Relaxed point defects in ZnAlON (P3m1)

Each is one defect in a periodic cell, named by the atoms that it adds and removes. Nearby atoms may have rearranged, and its site needn't be the most stable one. Unless it was free, the lattice is the bulk crystal's, which may come from another functional.

Al in place of one N atom (Al17N15O16Zn16, charge +6), loosely relaxed in r2SCAN:
64
Lattice="7.8386 -2.7154 5.1501 7.8386 -2.7154 -5.1501 1.5677 8.1461 5.1501" pbc="T T T"
Al 7.822 -0.462 -2.498
O 5.974 1.677 -0.952
O 12.56 -3.611 -0.848
O 4.601 -1.002 -0.841
O 7.832 -0.902 -0.81
O 10.997 -0.903 -0.843
O 9.414 1.948 -0.704
Zn 6.134 -0.105 -0.035
Zn 3.126 0.013 0.008
Zn 9.476 0.011 0.002
Zn 7.266 2.476 0.02
Zn 7.9 -2.678 0.121
Zn 11.021 -2.678 0.07
Al 9.402 3.418 0.353
N 8.014 2.842 1.785
N 10.85 2.839 1.798
N 14.066 -2.72 1.945
N 6.278 0.036 1.891
N 12.472 0.022 1.909
N 9.429 0.052 1.934
N 4.715 2.721 1.906
N 6.268 5.446 1.912
N 10.946 -2.722 2.027
N 3.188 0.026 1.965
N 1.595 2.776 2.032
N 7.832 -2.674 2.156
Al 14.007 -0.888 2.42
Al 7.857 -0.762 2.402
Al 4.699 4.515 2.411
Al 12.507 -3.63 2.506
Al 4.775 -0.885 2.501
Al 10.932 -0.909 2.498
Al 3.154 1.829 2.513
Al 6.2 1.771 2.476
Al 12.589 1.753 2.508
Al 9.43 1.775 2.561
Al 7.462 4.361 2.685
Al 11.375 4.372 2.687
O 7.837 -0.583 4.236
O 6.376 1.875 4.237
O 5.012 4.392 4.19
O 10.829 -0.939 4.307
O 9.453 1.891 4.319
O 12.505 1.851 4.284
O 7.971 4.54 4.329
Zn 7.829 -2.39 4.391
O 10.976 4.558 4.355
O 15.851 1.652 4.499
O 2.931 7.085 4.532
Zn 12.336 0.014 5.114
Zn 6.225 0.074 5.147
Zn 4.765 2.613 5.114
Zn 14.096 2.747 5.122
Zn 9.414 0.105 5.216
Zn 7.891 2.695 5.233
Zn 10.974 2.742 5.235
Zn 3.704 5.188 5.155
Zn 6.422 5.424 5.231
N 7.808 2.687 7.198
N 10.979 2.729 7.192
N 6.284 5.426 7.188
Al 9.425 1.882 7.731
Al 7.824 4.473 7.697
Al 10.995 4.503 7.69

Al in place of one N atom (Al17N15O16Zn16, charge -2), loosely relaxed in r2SCAN:
64
Lattice="7.8386 -2.7154 5.1501 7.8386 -2.7154 -5.1501 1.5677 8.1461 5.1501" pbc="T T T"
Al 7.842 -0.724 -2.59
O 12.627 -3.694 -0.828
O 4.644 -0.854 -0.802
O 10.983 -0.9 -0.816
O 7.85 -0.833 -0.769
O 6.323 1.898 -0.781
O 9.385 1.922 -0.827
Zn 6.207 0.071 -0.054
Zn 11.096 -2.715 -0.048
Zn 9.467 0.106 -0.049
Zn 14.233 -2.923 0.136
Zn 2.985 0.011 0.094
Zn 12.537 -0.002 0.066
Zn 4.714 2.722 0.053
Zn 7.905 2.907 0.139
Zn 10.855 2.926 0.137
Al 9.353 5.4 1.361
N 7.855 -2.705 1.931
N 11.025 -2.664 1.892
N 6.251 -0.03 1.886
N 9.477 0.019 1.892
N 12.568 0.015 2.024
N 4.685 2.706 2.02
N 14.051 -2.611 2.103
N 3.261 0 2.067
N 7.757 2.564 2.111
N 11.034 2.612 2.104
N 1.629 2.825 2.068
N 6.098 5.437 2.11
Al 7.872 -0.815 2.293
Al 4.776 -0.952 2.511
Al 10.999 -0.891 2.501
Al 3.127 1.806 2.541
Al 12.519 -3.599 2.552
Al 14.117 -0.837 2.565
Al 6.193 1.707 2.56
Al 9.413 1.78 2.552
Al 12.604 1.783 2.565
Al 7.617 4.398 2.585
Al 11.132 4.439 2.561
Al 4.574 4.51 2.56
O 7.874 -0.662 4.048
O 15.51 1.715 4.041
O 3.363 7.151 4.048
Zn 7.865 -2.699 4.288
O 10.983 -0.899 4.324
O 9.421 1.735 4.348
O 6.169 1.692 4.366
O 12.644 1.812 4.368
O 4.549 4.497 4.366
O 7.731 4.464 4.406
O 11.042 4.499 4.382
Zn 9.39 5.421 5
Zn 7.793 2.564 5.096
Zn 11.003 2.624 5.097
Zn 6.116 5.468 5.096
Zn 9.34 -0.136 5.245
Zn 14.307 2.678 5.289
N 7.83 2.688 7.04
N 10.938 2.714 7.036
N 6.243 5.438 7.041
Al 7.785 4.495 7.438
Al 11.068 4.51 7.444
Al 9.401 1.898 7.661

Al in place of one N atom (Al17N15O16Zn16, charge +3, atomic moments summing to 0.5 μB), loosely relaxed in r2SCAN:
64
Lattice="7.8386 -2.7154 5.1501 7.8386 -2.7154 -5.1501 1.5677 8.1461 5.1501" pbc="T T T"
Al 7.91 -0.795 -2.627
O 4.727 -0.86 -0.882
O 7.892 -0.879 -0.853
O 11.023 -0.876 -0.87
O 12.597 -3.57 -0.844
O 6.322 1.819 -0.841
O 9.477 1.834 -0.844
Zn 6.309 -0.001 -0.064
Zn 7.877 -2.691 -0.042
Zn 11.016 -2.686 0
Zn 3.147 0.042 -0.032
Zn 9.454 0.024 0.002
Zn 7.885 2.764 -0.043
Zn 12.485 -0.033 0.067
N 7.85 -2.708 1.916
N 14.157 -2.713 1.936
N 6.302 -0.074 1.902
N 3.189 0.043 1.942
N 1.63 2.741 1.943
N 10.999 2.756 1.935
N 11.012 -2.712 1.954
N 9.428 0.032 1.956
N 12.561 0.012 1.983
N 4.809 2.777 1.953
N 7.828 2.83 1.995
N 6.365 5.366 1.993
Al 8.257 4.77 2.118
Al 6.309 1.667 2.28
Al 4.599 4.631 2.279
Al 12.577 -3.609 2.476
Al 4.732 -0.903 2.503
Al 7.886 -0.919 2.455
Al 10.989 -0.896 2.492
Al 14.127 -0.89 2.5
Al 3.191 1.844 2.484
Al 9.433 1.836 2.476
Al 12.564 1.819 2.499
Al 11.105 4.534 2.518
Al 6.471 3.736 3.372
O 6.343 2.05 4.148
O 4.947 4.469 4.147
O 15.662 1.804 4.227
O 7.839 4.526 4.179
O 7.871 -0.876 4.266
O 11.018 -0.879 4.296
O 9.456 1.809 4.268
O 12.572 1.851 4.308
O 11.019 4.561 4.292
O 3.18 7.253 4.263
Zn 7.844 -2.717 5.084
Zn 6.335 -0.003 5.122
Zn 9.447 -0.011 5.12
Zn 12.581 0.024 5.087
Zn 14.172 2.732 5.106
Zn 10.99 2.751 5.083
Zn 3.167 5.487 5.121
Zn 8.037 2.647 5.241
Zn 6.312 5.637 5.24
N 10.925 2.779 7.05
N 7.852 2.712 7.13
N 6.275 5.445 7.13
Al 7.856 4.536 7.594
Al 10.985 4.574 7.602
Al 9.422 1.835 7.653

Al in place of one N atom (Al17N15O16Zn16, charge +5, atomic moments summing to 0.5 μB), loosely relaxed in r2SCAN:
64
Lattice="7.8386 -2.7154 5.1501 7.8386 -2.7154 -5.1501 1.5677 8.1461 5.1501" pbc="T T T"
Al 7.827 -0.542 -2.557
O 5.97 1.655 -0.956
O 10.976 -0.901 -0.851
O 12.533 -3.597 -0.85
O 4.627 -1.004 -0.843
O 7.837 -0.9 -0.847
O 9.402 1.938 -0.718
Zn 6.181 -0.111 -0.009
Zn 3.151 0.028 -0.016
Zn 9.446 0.019 0.011
Zn 7.225 2.566 -0.025
Zn 7.907 -2.686 0.074
Zn 10.979 -2.686 0.061
Al 9.408 3.393 0.339
N 7.987 2.8 1.767
N 10.864 2.799 1.784
N 14.066 -2.719 1.919
N 3.175 0.029 1.942
N 6.291 0.01 1.93
N 12.472 0.017 1.907
N 4.733 2.714 1.909
N 6.276 5.448 1.892
N 7.831 -2.706 2.042
N 10.935 -2.731 2.029
N 9.398 0.012 1.956
N 1.598 2.776 2.002
Al 14.021 -0.888 2.414
Al 4.72 4.512 2.419
Al 12.506 -3.628 2.497
Al 4.752 -0.888 2.499
Al 7.847 -0.879 2.472
Al 10.93 -0.917 2.49
Al 9.417 1.747 2.538
Al 3.159 1.833 2.501
Al 6.247 1.775 2.468
Al 12.573 1.765 2.496
Al 7.593 4.431 2.573
Al 11.259 4.432 2.595
O 6.376 1.869 4.242
O 5.018 4.396 4.197
O 10.841 -0.926 4.3
O 7.828 -0.731 4.286
O 12.501 1.835 4.282
O 9.441 1.894 4.301
O 7.976 4.537 4.264
O 10.978 4.537 4.302
O 15.862 1.678 4.491
O 2.921 7.109 4.509
Zn 12.339 0.011 5.119
Zn 6.21 0.09 5.111
Zn 4.742 2.626 5.104
Zn 14.077 2.76 5.097
Zn 3.778 5.319 5.133
Zn 7.816 -2.321 5.208
Zn 9.407 0.118 5.181
Zn 7.883 2.733 5.221
Zn 10.972 2.753 5.235
Zn 6.471 5.404 5.227
N 7.811 2.708 7.195
N 10.988 2.731 7.201
N 6.288 5.422 7.186
Al 9.419 1.877 7.727
Al 7.87 4.511 7.721
Al 10.944 4.53 7.718

Al in place of one N atom (Al17N15O16Zn16, charge -1, atomic moments summing to 0.5 μB), loosely relaxed in r2SCAN:
64
Lattice="7.8386 -2.7154 5.1501 7.8386 -2.7154 -5.1501 1.5677 8.1461 5.1501" pbc="T T T"
Al 7.906 -0.719 -2.535
O 12.614 -3.687 -0.829
O 4.671 -0.866 -0.821
O 10.983 -0.899 -0.831
O 6.301 1.854 -0.813
O 9.384 1.908 -0.828
O 7.859 -0.844 -0.742
Zn 11.093 -2.701 -0.029
Zn 6.213 0.054 -0.027
Zn 9.477 0.096 -0.03
Zn 4.715 2.722 0.024
Zn 14.19 -2.83 0.081
Zn 3.037 0.013 0.073
Zn 12.535 -0.003 0.056
Zn 7.86 2.849 0.102
Zn 10.914 2.844 0.081
Al 9.324 5.384 1.404
N 11.031 -2.67 1.912
N 6.257 -0.033 1.908
N 9.473 0.026 1.912
N 7.852 -2.707 1.983
N 3.265 0.007 2.045
N 12.559 0.011 2.012
N 4.691 2.709 1.992
N 1.639 2.827 2.046
N 14.101 -2.672 2.052
N 7.755 2.573 2.071
N 11.007 2.687 2.053
N 6.109 5.429 2.07
Al 7.872 -0.813 2.338
Al 12.535 -3.617 2.534
Al 4.775 -0.954 2.509
Al 10.995 -0.893 2.507
Al 14.115 -0.867 2.537
Al 6.194 1.717 2.537
Al 3.14 1.814 2.523
Al 9.405 1.802 2.535
Al 12.577 1.797 2.536
Al 4.586 4.507 2.537
Al 7.595 4.383 2.597
Al 11.167 4.491 2.617
O 7.863 -0.669 4.103
O 15.487 1.703 4.079
O 3.352 7.146 4.103
Zn 7.849 -2.708 4.331
O 10.979 -0.901 4.323
O 6.178 1.726 4.343
O 9.423 1.763 4.329
O 12.593 1.815 4.337
O 4.584 4.488 4.343
O 7.735 4.466 4.41
O 11.037 4.514 4.41
Zn 7.803 2.579 5.103
Zn 10.991 2.638 5.123
Zn 9.379 5.416 5.057
Zn 6.136 5.468 5.102
Zn 9.368 -0.093 5.225
Zn 14.232 2.668 5.251
N 7.825 2.685 7.047
N 6.237 5.435 7.047
N 10.94 2.722 7.058
Al 7.772 4.488 7.471
Al 11.071 4.51 7.489
Al 9.401 1.899 7.66

Al in place of one Zn atom (Al17N16O16Zn15, charge +1), relaxed in r2SCAN:
64
Lattice="7.8386 -2.7154 5.1501 7.8386 -2.7154 -5.1501 1.5677 8.1461 5.1501" pbc="T T T"
N 7.841 -2.714 -3.395
Al 7.837 -0.902 -2.718
O 12.537 -3.615 -0.871
O 4.693 -0.909 -0.87
O 7.835 -0.931 -0.909
O 10.971 -0.906 -0.866
O 6.276 1.816 -0.87
O 9.408 1.804 -0.871
Zn 10.95 -2.718 -0.025
Zn 3.165 0.015 -0.022
Zn 6.281 -0.012 -0.029
Zn 9.391 -0.019 -0.025
Zn 7.84 2.683 -0.025
N 7.839 -2.714 1.944
N 14.106 -2.714 1.937
N 3.136 0.002 1.937
N 12.54 -0.001 1.939
N 1.569 2.715 1.937
N 7.844 2.718 1.934
N 10.973 2.712 1.937
N 6.275 5.434 1.934
N 10.965 -2.721 1.955
N 6.277 -0.002 1.952
N 9.396 -0.005 1.954
N 4.705 2.716 1.951
Al 7.839 4.527 2.43
Al 10.976 4.523 2.431
Al 12.54 -3.62 2.467
Al 4.702 -0.904 2.467
Al 7.836 -0.911 2.464
Al 10.974 -0.905 2.463
Al 14.106 -0.903 2.466
Al 3.138 1.812 2.473
Al 6.275 1.814 2.465
Al 9.405 1.808 2.467
Al 12.542 1.807 2.466
Al 4.708 4.528 2.465
O 7.861 4.539 4.239
O 10.949 4.535 4.24
O 7.838 -1.051 4.326
O 10.97 -0.907 4.275
O 6.289 1.807 4.278
O 9.398 1.804 4.28
O 12.549 1.812 4.28
O 15.806 1.885 4.325
O 4.709 4.544 4.278
O 3.009 7.314 4.324
Al 7.84 -2.715 5.022
Zn 6.243 0.022 5.126
Zn 9.434 0.018 5.128
Zn 12.539 -0.001 5.133
Zn 4.705 2.716 5.119
Zn 7.841 2.74 5.128
Zn 10.969 2.73 5.122
Zn 14.082 2.733 5.125
Zn 3.139 5.396 5.126
Zn 6.293 5.421 5.128
Zn 9.404 5.429 5.129
N 7.839 2.726 7.107
N 10.975 2.723 7.102
N 6.279 5.426 7.107
Al 9.406 1.809 7.617
Al 7.846 4.53 7.615
Al 10.967 4.528 7.612

N in place of one O atom (Al39N40O38Zn39, charge -1), relaxed in r2SCAN:
156
Lattice="10.974 2.7154 5.1501 6.2709 5.4307 -10.3001 -1.5677 8.1461 10.3001" pbc="T T T"
N 6.272 5.421 -8.366
Al 6.271 7.242 -7.787
O 4.695 4.489 -6.008
N 6.27 7.245 -5.974
O 9.448 7.249 -6.004
O 12.555 7.246 -6.005
Zn 9.381 5.447 -5.165
Zn 6.274 5.512 -5.162
Zn 7.775 8.106 -5.163
Zn 10.979 8.152 -5.149
Zn 14.118 8.153 -5.149
N 6.271 5.415 -3.164
N 9.406 5.432 -3.188
N 14.115 8.149 -3.184
N 4.688 8.154 -3.163
N 7.853 8.153 -3.164
N 10.982 8.15 -3.18
N 6.27 10.856 -3.193
Al 4.705 4.524 -2.671
Al 7.835 4.525 -2.668
Al 6.271 7.242 -2.685
Al 9.408 7.245 -2.666
Al 12.549 7.245 -2.663
Al 15.688 7.242 -2.661
Al 4.699 9.955 -2.667
Al 7.842 9.954 -2.667
Al 10.978 9.961 -2.664
Al 14.115 9.964 -2.66
O 3.134 1.805 -0.868
O 4.691 4.521 -0.857
O 7.844 4.523 -0.853
O 10.982 4.52 -0.859
O 3.124 7.238 -0.853
O 6.272 7.242 -0.861
O 9.417 7.237 -0.851
O 12.55 7.243 -0.854
O 4.702 9.966 -0.853
O 7.838 9.965 -0.852
O 10.967 9.963 -0.853
O 14.07 9.967 -0.856
O 6.276 12.672 -0.868
Zn 1.565 2.716 -0.017
Zn 4.689 2.716 -0.005
Zn 3.123 5.427 -0.01
Zn 6.264 5.432 -0.024
Zn 9.414 5.425 -0.014
Zn 12.551 5.435 -0.017
Zn 4.702 8.145 -0.022
Zn 7.84 8.146 -0.02
Zn 10.984 8.15 -0.015
Zn 14.142 8.163 -0.02
Zn 15.74 10.824 -0.012
Zn 6.27 10.869 -0.004
Zn 9.403 10.865 -0.005
Zn 12.541 10.869 -0.001
N 1.578 2.72 1.933
N 6.274 5.431 1.948
N 4.706 2.718 1.96
N 7.838 2.716 1.956
N 3.138 5.431 1.956
N 9.409 5.431 1.954
N 12.543 5.431 1.952
N 4.703 8.144 1.951
N 7.84 8.146 1.952
N 10.975 8.149 1.955
N 14.111 8.149 1.956
N 3.134 10.856 1.959
N 6.27 10.858 1.96
N 9.403 10.863 1.965
N 12.534 10.866 1.968
N 7.835 13.579 1.965
N 10.967 13.58 1.965
N 14.102 13.578 1.964
Al 3.129 1.818 2.492
Al 6.27 1.815 2.486
Al 1.57 4.516 2.487
Al 4.705 4.528 2.478
Al 7.839 4.526 2.473
Al 10.977 4.523 2.472
Al 3.136 7.238 2.477
Al 6.271 7.241 2.471
Al 9.408 7.242 2.473
Al 12.546 7.245 2.471
Al 4.702 9.954 2.477
Al 7.834 9.955 2.481
Al 10.971 9.958 2.484
Al 14.108 9.96 2.483
Al 6.262 12.674 2.492
Al 9.398 12.675 2.489
Al 12.536 12.675 2.488
O 4.719 4.531 4.288
O 7.838 4.525 4.281
O 10.974 4.524 4.276
O 1.595 4.552 4.291
O 3.143 7.241 4.287
O 6.273 7.24 4.282
O 9.405 7.244 4.28
O 12.534 7.245 4.28
O 4.702 9.944 4.287
O 7.837 9.946 4.291
O 10.965 9.956 4.294
O 6.284 12.637 4.295
O 9.404 12.672 4.299
O 12.538 12.675 4.298
O 14.106 15.39 4.285
Zn 0.001 5.391 5.133
Zn 3.143 5.424 5.143
Zn 6.28 5.433 5.144
Zn 9.409 5.43 5.134
Zn 1.569 8.132 5.136
Zn 4.705 8.141 5.139
Zn 7.839 8.14 5.142
Zn 10.968 8.142 5.144
Zn 3.137 10.858 5.14
Zn 6.262 10.859 5.145
Zn 9.393 10.863 5.143
Zn 12.535 10.862 5.142
Zn 10.965 13.583 5.144
Zn 14.11 13.584 5.143
N 3.14 5.434 7.113
N 6.27 5.437 7.109
N 9.397 5.436 7.083
N 1.565 8.143 7.103
N 4.698 8.145 7.108
N 7.834 8.148 7.108
N 10.973 8.142 7.11
N 3.133 10.855 7.109
N 6.267 10.857 7.114
N 9.403 10.86 7.113
N 12.539 10.857 7.111
N 10.974 13.578 7.113
Al 0 7.233 7.624
Al 3.131 7.24 7.634
Al 6.268 7.245 7.634
Al 9.403 7.232 7.638
Al 10.971 9.949 7.633
Al 1.567 9.953 7.625
Al 4.699 9.955 7.633
Al 7.834 9.954 7.634
Al 9.404 12.673 7.63
Al 12.541 12.669 7.63
O 3.128 7.246 9.444
O 6.254 7.25 9.444
O 9.378 7.269 9.442
O 10.976 9.945 9.442
O 4.695 9.96 9.444
O 7.832 9.96 9.444
O 12.54 12.658 9.44
Zn 7.83 8.142 10.295
Zn 1.558 8.151 10.3
Zn 4.691 8.153 10.296
Zn 9.412 10.848 10.284
Zn 6.265 10.862 10.29
N 9.406 10.858 12.253
Al 7.837 9.956 12.778
Zn 9.409 10.861 15.435
